Relaxed surfaces of RbNaGe2O5 (P21/c)

Miller indices refer to the conventional cell with roughly a = 8.8 Å, b = 5.1 Å, c = 13.5 Å, beta = 91.8°. A slab's termination, or an adsorbate's site, needn't be the most stable one. Unless it was free, the lattice is the bulk crystal's, which may come from another functional.

A (001) slab (8 Ge, 4 Na, 20 O and 4 Rb atoms), relaxed in r2SCAN:
36
Lattice="4.9751 0 0 0 8.6947 0 0 0 29.754" pbc="T T F"
Rb 1.217 5.465 8.742
Na 3.87 8.067 9.045
O 1.184 8.501 9.092
O 3.749 5.915 9.724
Ge 1.487 0.57 10.587
O 1.187 2.314 10.623
O 3.227 0.338 10.948
Ge 3.435 5.381 11.317
O 1.703 4.971 11.44
O 4.199 3.909 11.901
Ge 0.942 3.449 11.975
O 0.75 8.514 12.025
Ge 3.986 8.353 12.395
O 3.683 6.611 12.583
O 1.305 3.003 13.57
O 3.677 0.431 13.868
Na 1.356 0.827 14.046
Rb 1.234 5.762 14.669
Rb 3.741 2.933 15.085
Na 3.619 7.868 15.708
O 1.299 8.264 15.886
O 3.67 5.692 16.183
O 1.292 2.083 17.17
Ge 0.989 0.342 17.358
O 4.225 0.18 17.729
Ge 4.033 5.245 17.779
O 0.777 4.786 17.852
O 3.272 3.723 18.314
Ge 1.54 3.314 18.437
O 1.748 8.357 18.806
O 3.789 6.381 19.131
Ge 3.488 8.125 19.167
O 1.227 2.78 20.03
O 3.792 0.194 20.662
Na 1.105 0.628 20.709
Rb 3.758 3.23 21.012

A (001) slab (8 Ge, 4 Na, 20 O and 4 Rb atoms), relaxed in r2SCAN:
36
Lattice="4.9751 0 0 0 8.6947 0 0 0 28.7634" pbc="T T F"
O 0.974 0.226 8.511
Na 4.215 7.497 8.527
Rb 4.015 2.695 8.62
O 3.727 5.471 9.159
Ge 1.52 0.574 10.072
O 3.247 0.12 10.281
O 1.434 2.341 10.293
Ge 3.424 5.228 10.805
O 1.715 4.978 11.215
O 4.202 3.734 11.402
O 0.773 8.499 11.483
Ge 0.971 3.437 11.635
Ge 4.005 8.248 11.8
O 3.841 6.504 11.982
O 1.247 2.953 13.235
O 3.627 0.331 13.257
Na 1.34 0.758 13.541
Rb 1.27 5.836 14.124
Rb 3.705 2.859 14.639
Na 3.635 7.936 15.222
O 3.728 5.742 15.529
O 1.349 8.364 15.506
O 1.134 2.191 16.782
Ge 0.97 0.447 16.963
Ge 4.004 5.258 17.128
O 4.202 0.196 17.28
O 0.773 4.961 17.361
O 3.26 3.717 17.549
Ge 1.551 3.466 17.959
O 3.541 6.353 18.47
O 1.728 8.575 18.482
Ge 3.455 8.121 18.692
O 1.248 3.223 19.605
Rb 0.96 6 20.143
Na 0.76 1.198 20.236
O 4.001 8.468 20.253
